Relaxed structures from a DFT study of the Al vacancy at the threading mixed (a+c) dislocation in AlN (P63mc)

They can include metastable forms and reference structures, such as a clean host or a free molecule. Learned potentials proposed many of the starting structures, and made any amorphous part.

The defect in the dipole's cell (Al335N336, net moment 1 μB), relaxed in r2SCAN:
671
Lattice="18.421 -18.8895 1.8583 18.7425 18.8895 -2.6399 0 0 9.9566" pbc="T T T"
N 21.322 8.98 -1.503
N 16.703 11.749 -1.474
N 22.895 11.651 -1.534
N 19.829 11.698 -1.423
N 15.283 14.52 -1.381
Al 27.545 7.208 -1.324
N 18.453 14.423 -1.262
N 21.547 14.374 -1.287
Al 25.958 9.837 -1.236
Al 13.5 9.949 -1.145
Al 15.117 7.207 -0.99
Al 24.46 7.205 -1.021
Al 22.885 9.869 -0.975
Al 24.466 12.511 -1.01
N 20.37 17.097 -1.001
N 17.279 17.163 -1.003
Al 26.129 4.593 -0.917
Al 18.269 7.216 -0.868
Al 21.383 7.2 -0.878
Al 16.657 9.926 -0.937
Al 19.792 9.896 -0.88
Al 15.135 12.668 -0.941
Al 16.846 4.516 -0.782
Al 23.069 4.52 -0.787
Al 18.297 12.604 -0.8
Al 21.406 12.568 -0.82
Al 34.481 0.99 -0.697
Al 31.429 1.244 -0.741
Al 27.921 2.086 -0.684
Al 19.977 4.518 -0.739
Al 18.69 1.819 -0.558
Al 21.783 1.819 -0.564
Al 24.869 1.858 -0.612
Al 16.939 15.341 -0.625
Al 20.057 15.284 -0.593
Al 29.566 -0.423 -0.544
N 31.529 4.544 -0.515
Al 33.214 3.773 -0.39
Al 23.595 -0.875 -0.347
Al 26.667 -0.787 -0.349
Al 18.884 18.012 -0.31
Al 25.462 -3.557 -0.085
Al 9.434 0.455 -0.079
N 30.393 -4.269 -0.008
Al 6.539 0.777 0.039
Al 3.478 0.867 0.033
N 7.082 4.417 -0.031
Al 28.657 -3.439 0.129
Al 27.195 -6.234 0.198
Al 13.177 -3.685 0.233
N 8.832 7.105 0.3
Al 5.411 3.539 0.363
N 10.368 4.274 0.478
N 29.046 4.522 0.516
N 10.408 9.925 0.465
Al 30.36 -6.118 0.556
N 8.714 -4.678 0.637
Al 8.608 3.435 0.589
N 27.485 7.204 0.562
Al 11.769 -6.38 0.71
Al 7.187 6.21 0.688
N 11.967 7.12 0.659
N 25.921 9.857 0.651
N 7.178 -7.295 0.81
Al 30.618 3.517 0.753
N 13.523 9.951 0.773
N 32.614 -1.56 0.883
N 15.132 7.195 0.923
N 24.442 7.198 0.866
N 22.865 9.879 0.917
N 24.42 12.547 0.879
Al 10.268 -9.036 0.994
Al 10.27 -3.888 1.003
N 13.684 4.413 0.973
N 26.108 4.544 0.97
Al 10.36 6.127 1.042
Al 29.048 6.32 0.988
N 18.28 7.208 1.037
N 21.383 7.196 1.019
N 16.668 9.928 0.971
N 19.788 9.902 1.02
N 15.153 12.681 0.969
Al 32.207 -3.397 1.08
N 16.866 4.495 1.126
N 23.072 4.503 1.108
Al 27.495 8.978 1.084
N 18.287 12.62 1.102
N 21.376 12.591 1.076
Al 8.747 -6.426 1.214
N 5.816 -4.586 1.168
N 34.46 1.047 1.209
N 31.332 1.541 1.158
N 27.929 1.965 1.215
N 19.992 4.504 1.162
Al 11.939 8.977 1.202
N 29.553 -0.514 1.343
N 12.502 1.61 1.332
N 15.611 1.762 1.325
N 18.711 1.8 1.345
N 21.801 1.801 1.336
N 24.878 1.824 1.287
N 20.011 15.316 1.309
N 16.903 15.36 1.279
Al 13.56 6.261 1.426
Al 26.006 6.338 1.405
Al 24.422 8.977 1.411
Al 13.519 11.79 1.365
N 7.785 -1.974 1.493
N 26.677 -0.833 1.547
Al 12.168 3.438 1.547
Al 15.079 9.026 1.467
N 4.712 -1.842 1.591
N 11.315 -1.333 1.631
N 14.353 -0.997 1.638
N 17.443 -0.92 1.579
N 20.532 -0.909 1.553
N 23.615 -0.899 1.553
Al 34.246 -0.789 1.572
Al 27.683 3.757 1.6
N 33.283 3.87 1.585
Al 16.722 6.316 1.612
Al 22.947 6.303 1.596
Al 18.226 9.014 1.595
Al 21.341 8.987 1.579
Al 22.914 11.647 1.554
Al 16.69 11.731 1.594
N 18.841 18.049 1.588
N 22.3 -14.388 1.679
N 19.164 -14.344 1.669
Al 7.378 -3.756 1.727
N 22.351 -3.619 1.749
Al 31.314 -0.491 1.734
Al 15.33 3.583 1.729
Al 24.642 3.633 1.719
Al 19.852 6.311 1.662
Al 19.828 11.686 1.655
Al 15.253 14.469 1.679
N 16.075 -14.273 1.769
N 20.912 -11.688 1.836
N 19.246 -3.617 1.759
N 25.486 -3.589 1.823
N 9.408 0.484 1.785
Al 18.464 3.614 1.798
Al 21.568 3.611 1.793
Al 18.433 14.393 1.81
Al 21.535 14.353 1.795
Al 18.82 -17.977 1.896
N 17.797 -11.652 1.904
N 24.069 -11.734 1.914
N 19.417 -8.996 1.929
N 22.543 -9.019 1.921
N 17.836 -6.316 1.948
N 20.938 -6.319 1.871
N 24.068 -6.318 1.922
N 16.175 -3.636 1.862
N 6.548 0.814 1.929
N 3.496 0.893 1.932
Al 26.465 0.991 1.942
Al 33.027 2.076 1.927
Al 4.385 -3.651 1.974
N 28.676 -3.461 2.029
Al 14.13 0.833 2.015
Al 17.203 0.897 2.004
Al 20.291 0.905 2.001
Al 23.381 0.918 1.984
Al 29.499 1.294 1.976
N 16.317 -8.999 2.094
N 25.694 -9.022 2.056
N 27.222 -6.251 2.109
N 13.151 -3.76 2.1
Al 17.268 17.119 2.075
Al 20.348 17.07 2.076
Al 17.594 -15.254 2.21
Al 20.698 -15.295 2.167
N 14.675 -11.669 2.165
N 14.772 -6.345 2.171
Al 19.023 -1.805 2.22
Al 22.11 -1.802 2.207
Al 25.204 -1.762 2.23
Al 28.297 -1.626 2.226
Al 11.168 0.522 2.175
Al 15.949 -1.826 2.286
Al 9.479 -1.486 2.327
Al 6.331 -1.022 2.267
Al 3.226 -0.928 2.312
N 5.435 3.572 2.27
Al 19.342 -12.584 2.393
Al 22.456 -12.617 2.394
N 13.249 -8.979 2.422
Al 17.74 -4.512 2.449
Al 20.819 -4.509 2.382
Al 23.942 -4.496 2.415
Al 12.897 -1.97 2.394
Al 16.266 -12.545 2.542
Al 20.972 -9.905 2.484
Al 24.101 -9.928 2.545
Al 19.401 -7.204 2.508
Al 22.507 -7.211 2.49
N 30.407 -6.124 2.479
N 8.618 3.435 2.477
N 30.399 3.766 2.528
Al 17.883 -9.889 2.574
Al 25.651 -7.19 2.606
N 11.714 -6.347 2.587
Al 14.718 -4.556 2.647
Al 27.124 -4.404 2.569
Al 8.181 1.593 2.638
Al 5.096 1.742 2.633
Al 2.01 1.802 2.618
N 7.218 6.228 2.598
N 11.699 -11.62 2.684
Al 16.335 -7.217 2.669
Al 14.806 -9.895 2.819
Al 27.245 -9.942 2.751
N 10.143 -3.666 2.772
Al 31.966 4.706 2.78
N 10.207 -9.007 2.871
Al 28.802 -7.112 2.872
N 28.99 6.264 2.892
Al 13.202 -12.625 2.954
Al 13.294 -7.219 2.999
N 32.158 -3.412 2.962
Al 7.087 4.377 3.031
N 10.418 6.129 2.966
N 27.444 8.946 2.972
N 8.691 -6.371 3.091
Al 11.703 -4.56 3.103
Al 30.427 -4.288 3.078
N 11.974 8.965 3.12
Al 11.788 -9.877 3.26
N 13.588 6.246 3.337
N 25.953 6.309 3.288
N 24.382 8.959 3.3
N 13.544 11.795 3.282
N 12.147 3.452 3.439
Al 8.804 7.091 3.36
N 15.097 9.022 3.379
N 22.895 11.651 3.444
Al 10.265 -7.26 3.457
N 34.213 -0.761 3.46
N 27.633 3.728 3.479
N 16.719 6.302 3.518
N 22.909 6.279 3.491
N 18.225 9.012 3.499
N 21.322 8.979 3.475
Al 10.381 9.918 3.527
N 16.704 11.745 3.504
N 7.28 -3.671 3.594
N 31.299 -0.464 3.592
N 15.309 3.564 3.636
N 24.596 3.596 3.612
Al 10.426 4.304 3.568
N 19.829 6.294 3.563
Al 27.531 7.2 3.648
N 19.83 11.695 3.555
N 15.286 14.508 3.595
N 18.433 3.59 3.703
N 21.527 3.582 3.694
Al 11.95 7.13 3.719
Al 25.955 9.837 3.741
N 18.456 14.415 3.715
N 21.548 14.372 3.691
N 18.83 -17.947 3.799
Al 8.833 -4.633 3.753
N 26.438 0.961 3.84
N 29.524 1.352 3.849
N 33.01 2.083 3.806
Al 29.275 4.543 3.777
Al 13.5 9.947 3.834
Al 7.228 -7.274 3.905
N 4.321 -3.609 3.866
N 14.105 0.801 3.911
N 17.17 0.866 3.904
N 20.251 0.875 3.902
N 23.34 0.883 3.885
Al 32.611 -1.625 3.957
Al 13.662 4.455 4.033
Al 15.117 7.206 3.988
Al 24.454 7.206 3.959
Al 16.657 9.923 4.041
Al 22.884 9.868 4.003
Al 24.465 12.512 3.969
Al 15.136 12.662 4.036
N 17.287 17.141 3.976
N 20.372 17.094 3.978
N 20.722 -15.269 4.07
N 17.624 -15.218 4.104
N 18.985 -1.834 4.119
N 22.075 -1.831 4.108
N 25.175 -1.796 4.131
N 28.267 -1.672 4.114
N 11.152 0.554 4.05
Al 26.104 4.587 4.053
Al 18.268 7.215 4.111
Al 21.381 7.2 4.101
Al 19.792 9.894 4.099
N 15.91 -1.861 4.182
N 9.422 -1.38 4.23
N 6.275 -0.969 4.17
N 3.175 -0.885 4.213
Al 16.845 4.516 4.196
Al 19.974 4.518 4.239
Al 23.062 4.518 4.193
Al 18.298 12.599 4.178
Al 21.406 12.567 4.158
N 19.356 -12.558 4.29
N 22.475 -12.593 4.298
Al 5.831 -4.606 4.264
N 17.703 -4.53 4.342
N 20.793 -4.527 4.282
N 23.929 -4.515 4.323
N 12.879 -2.022 4.274
Al 34.473 0.989 4.258
Al 31.396 1.314 4.34
Al 27.883 2.046 4.327
N 16.283 -12.489 4.426
N 20.974 -9.892 4.384
N 19.382 -7.205 4.404
N 22.502 -7.215 4.394
Al 12.502 1.675 4.402
Al 15.595 1.793 4.399
Al 18.689 1.819 4.421
Al 21.778 1.819 4.415
Al 24.856 1.852 4.376
Al 16.94 15.328 4.352
Al 20.057 15.281 4.385
Al 17.349 -17.028 4.508
N 17.874 -9.866 4.465
N 24.115 -9.921 4.453
N 25.663 -7.2 4.52
N 14.658 -4.583 4.531
N 27.127 -4.433 4.487
Al 29.582 -0.467 4.497
N 8.133 1.655 4.53
N 1.972 1.842 4.517
N 5.058 1.787 4.533
N 16.303 -7.207 4.556
Al 7.734 -2.046 4.591
Al 20.512 -0.89 4.63
Al 23.595 -0.878 4.631
Al 26.668 -0.796 4.633
N 31.93 4.795 4.64
Al 19.213 -14.369 4.745
N 27.275 -9.951 4.668
N 14.794 -9.838 4.699
Al 4.683 -1.873 4.668
Al 11.285 -1.213 4.725
Al 14.34 -0.953 4.713
Al 17.428 -0.894 4.655
Al 33.417 3.713 4.726
Al 18.883 18.008 4.666
Al 22.325 -14.416 4.751
Al 16.158 -14.292 4.837
N 13.227 -12.459 4.844
N 28.835 -7.13 4.791
Al 19.236 -3.596 4.837
Al 22.332 -3.6 4.823
Al 20.932 -11.7 4.913
N 13.238 -7.231 4.882
Al 20.934 -6.305 4.948
Al 16.176 -3.607 4.946
Al 25.463 -3.56 4.894
Al 9.434 0.454 4.899
N 7.086 4.417 4.947
Al 17.854 -11.657 4.992
Al 24.066 -11.746 4.982
Al 19.436 -8.989 5.01
Al 22.541 -9.016 4.995
Al 17.85 -6.294 5.029
Al 24.051 -6.304 4.994
N 11.618 -4.635 4.971
N 30.392 -4.277 4.973
Al 6.54 0.776 5.017
Al 3.48 0.865 5.011
N 11.733 -9.866 5.137
Al 25.675 -9.022 5.123
Al 28.658 -3.443 5.12
Al 14.813 -11.602 5.234
Al 16.364 -8.972 5.173
Al 27.195 -6.237 5.177
Al 13.178 -3.682 5.21
N 10.203 -7.284 5.338
Al 14.8 -6.319 5.264
Al 5.417 3.538 5.342
N 8.834 7.105 5.278
N 10.409 9.925 5.444
Al 13.31 -8.981 5.518
Al 30.36 -6.122 5.536
N 10.37 4.274 5.457
N 27.493 7.206 5.529
N 8.713 -4.674 5.615
Al 8.611 3.435 5.568
N 11.968 7.12 5.637
N 25.918 9.86 5.627
Al 11.765 -11.604 5.749
Al 11.766 -6.374 5.684
N 29.168 4.539 5.708
Al 7.19 6.21 5.667
N 7.178 -7.295 5.788
N 24.444 7.202 5.847
N 13.523 9.95 5.751
N 32.602 -1.586 5.858
N 26.094 4.56 5.933
N 15.133 7.195 5.902
N 16.668 9.926 5.95
N 22.864 9.88 5.895
N 24.419 12.548 5.857
N 15.155 12.677 5.947
Al 10.26 -9.02 5.976
Al 10.268 -3.883 5.979
N 13.684 4.413 5.951
Al 10.362 6.127 6.021
Al 29.088 6.406 5.99
N 18.28 7.208 6.016
N 21.384 7.196 5.998
N 19.788 9.902 5.999
N 5.816 -4.586 6.147
Al 32.211 -3.405 6.054
N 16.866 4.496 6.105
N 19.992 4.504 6.14
N 23.072 4.504 6.087
Al 27.493 8.986 6.06
N 18.287 12.619 6.081
N 21.376 12.591 6.055
Al 8.745 -6.421 6.192
N 34.522 0.999 6.157
N 31.485 1.322 6.227
N 27.898 1.981 6.186
Al 11.94 8.977 6.181
N 29.534 -0.505 6.343
N 12.502 1.611 6.31
N 15.611 1.763 6.303
N 18.711 1.801 6.323
N 21.8 1.802 6.316
N 24.878 1.826 6.273
Al 13.518 11.79 6.343
N 20.01 15.316 6.287
N 16.902 15.357 6.259
N 17.314 -16.992 6.402
Al 13.56 6.261 6.404
Al 26.013 6.346 6.383
Al 15.08 9.026 6.446
Al 24.422 8.98 6.392
N 7.785 -1.973 6.471
N 20.531 -0.907 6.531
N 23.612 -0.899 6.531
N 26.664 -0.833 6.525
Al 34.241 -0.814 6.532
Al 12.168 3.439 6.526
Al 22.913 11.648 6.533
N 19.196 -14.338 6.642
N 4.713 -1.843 6.57
N 11.316 -1.331 6.609
N 14.354 -0.995 6.616
N 17.444 -0.917 6.556
N 33.403 3.701 6.579
Al 27.653 3.761 6.554
Al 31.739 4.528 6.63
Al 16.723 6.316 6.591
Al 19.852 6.311 6.641
Al 22.949 6.304 6.574
Al 18.227 9.014 6.574
Al 21.341 8.988 6.557
Al 16.691 11.73 6.573
Al 19.828 11.686 6.634
N 18.838 18.049 6.565
N 22.311 -14.388 6.657
N 16.153 -14.257 6.726
Al 7.377 -3.754 6.706
N 19.25 -3.612 6.737
N 22.351 -3.617 6.728
Al 31.28 -0.491 6.736
Al 15.331 3.584 6.708
Al 24.644 3.636 6.7
Al 15.255 14.463 6.657
N 20.925 -11.685 6.814
N 20.942 -6.315 6.85
N 16.177 -3.631 6.84
N 25.485 -3.589 6.803
N 9.409 0.485 6.763
Al 29.664 1.684 6.83
Al 18.464 3.614 6.777
Al 21.568 3.611 6.772
N 30.032 3.822 6.83
Al 18.433 14.394 6.789
Al 21.534 14.353 6.773
Al 18.822 -17.979 6.875
N 24.074 -11.733 6.892
N 17.832 -11.639 6.884
N 19.429 -8.988 6.907
N 22.548 -9.017 6.9
N 17.847 -6.301 6.925
N 24.069 -6.318 6.9
N 6.549 0.814 6.907
N 3.501 0.893 6.91
Al 26.492 0.993 6.922
Al 33.082 1.949 6.921
N 25.696 -9.021 7.035
Al 4.385 -3.652 6.952
N 28.675 -3.458 7.02
Al 14.13 0.834 6.993
Al 17.204 0.899 6.982
Al 20.291 0.907 6.979
Al 23.384 0.918 6.961
Al 17.262 17.122 7.047
Al 20.715 -15.296 7.147
N 14.802 -11.534 7.111
N 16.349 -8.958 7.065
N 14.78 -6.334 7.149
N 27.222 -6.25 7.088
N 13.152 -3.756 7.077
Al 20.345 17.071 7.052
Al 17.644 -15.25 7.186
Al 19.023 -1.802 7.198
Al 22.109 -1.8 7.185
Al 25.2 -1.761 7.207
Al 28.302 -1.602 7.194
Al 6.331 -1.021 7.246
Al 11.168 0.522 7.153
N 5.438 3.573 7.25
Al 15.95 -1.823 7.264
Al 9.479 -1.485 7.306
Al 3.227 -0.928 7.29
Al 19.362 -12.581 7.374
Al 22.464 -12.616 7.374
N 13.268 -8.958 7.405
Al 17.744 -4.503 7.427
Al 20.82 -4.507 7.36
Al 23.942 -4.496 7.393
Al 12.897 -1.967 7.372
Al 16.305 -12.529 7.516
Al 17.896 -9.877 7.549
Al 20.979 -9.903 7.463
Al 24.103 -9.927 7.523
Al 19.406 -7.199 7.486
Al 22.509 -7.21 7.469
N 30.408 -6.125 7.458
Al 27.124 -4.401 7.547
N 8.62 3.436 7.456
N 11.695 -11.542 7.614
Al 16.349 -7.193 7.649
Al 25.652 -7.189 7.585
N 11.713 -6.338 7.563
Al 14.72 -4.547 7.625
Al 8.182 1.593 7.616
Al 5.098 1.742 7.611
Al 2.016 1.8 7.596
N 7.218 6.229 7.577
Al 27.246 -9.941 7.729
N 10.142 -3.661 7.75
Al 14.855 -9.822 7.816
Al 13.314 -12.339 7.851
N 10.202 -8.985 7.856
Al 28.802 -7.111 7.85
N 32.164 -3.423 7.941
N 10.419 6.13 7.944
N 29.016 6.335 7.852
N 27.442 8.948 7.945
Al 13.298 -7.199 7.975
Al 7.087 4.377 8.01
N 8.687 -6.363 8.071
Al 11.703 -4.552 8.08
Al 30.425 -4.285 8.051
N 11.974 8.967 8.098
Al 11.79 -9.829 8.246
N 13.588 6.246 8.316
N 25.966 6.314 8.267
Al 8.804 7.092 8.338
N 24.383 8.961 8.28
N 13.544 11.799 8.261
Al 10.262 -7.242 8.44
N 34.202 -0.764 8.431
N 12.147 3.452 8.417
N 27.645 3.75 8.421
N 15.097 9.023 8.357
Al 10.425 4.304 8.546
Al 29.372 4.601 8.528
N 16.719 6.302 8.497
N 19.83 6.295 8.542
N 22.913 6.28 8.469
N 18.224 9.013 8.478
Al 10.381 9.919 8.505
N 7.278 -3.668 8.574
N 31.266 -0.526 8.614
N 15.31 3.564 8.615
N 24.611 3.607 8.595
Al 8.831 -4.626 8.732
N 18.434 3.59 8.681
N 21.532 3.583 8.672
Al 11.95 7.131 8.697
N 18.848 -17.953 8.776
N 4.32 -3.608 8.845
N 26.47 0.979 8.827
N 29.605 1.495 8.767
N 33.027 2.03 8.797
Al 7.227 -7.272 8.884
Al 32.614 -1.652 8.924
N 14.105 0.8 8.889
N 17.171 0.866 8.882
N 20.254 0.875 8.881
N 23.349 0.887 8.863
N 11.152 0.554 9.029
Al 13.662 4.455 9.012
N 20.728 -15.269 9.051
N 17.64 -15.226 9.086
N 18.984 -1.835 9.098
N 22.075 -1.83 9.087
N 25.175 -1.79 9.11
N 28.262 -1.647 9.091
N 6.274 -0.967 9.149
Al 5.83 -4.605 9.243
N 15.909 -1.863 9.161
N 9.42 -1.378 9.208
N 3.173 -0.883 9.191
N 19.354 -12.561 9.272
N 22.475 -12.592 9.277
N 17.7 -4.536 9.322
N 20.791 -4.528 9.261
N 23.929 -4.513 9.301
N 12.878 -2.024 9.253
N 16.272 -12.523 9.404
N 17.869 -9.875 9.442
N 20.972 -9.893 9.364
N 24.115 -9.92 9.432
N 19.379 -7.209 9.383
N 22.501 -7.215 9.373
Al 12.503 1.675 9.38
Al 15.595 1.792 9.377
Al 17.363 -17.042 9.479
N 16.297 -7.224 9.54
N 25.663 -7.199 9.498
N 14.657 -4.588 9.51
N 27.126 -4.429 9.464
N 8.132 1.656 9.508
N 1.969 1.842 9.496
N 5.057 1.788 9.511
N 27.275 -9.95 9.646
Al 7.732 -2.043 9.57
Al 4.682 -1.872 9.646
Al 17.427 -0.896 9.634
Al 20.511 -0.891 9.609
Al 19.214 -14.374 9.728
Al 22.326 -14.416 9.731
N 13.208 -12.545 9.724
N 14.789 -9.889 9.705
Al 11.284 -1.214 9.704
Al 14.339 -0.955 9.692
Al 16.162 -14.317 9.847
N 28.835 -7.127 9.769
Al 19.234 -3.6 9.816
Al 22.331 -3.6 9.801
Al 20.929 -11.701 9.892
N 13.239 -7.24 9.859
Al 20.931 -6.306 9.927
N 11.619 -4.639 9.949
Al 16.174 -3.61 9.926
Al 17.839 -11.669 9.967
Al 24.066 -11.746 9.961
Al 19.43 -8.995 9.988
Al 22.539 -9.017 9.974
Al 17.845 -6.302 10.01
Al 24.051 -6.303 9.973
N 11.749 -9.898 10.126
Al 25.675 -9.021 10.101
Al 14.768 -11.693 10.228
Al 16.357 -8.996 10.164
Al 14.798 -6.325 10.245
N 10.208 -7.292 10.319
Al 13.313 -8.992 10.499
Al 11.839 -11.647 10.757
N 17.311 -16.999 11.38
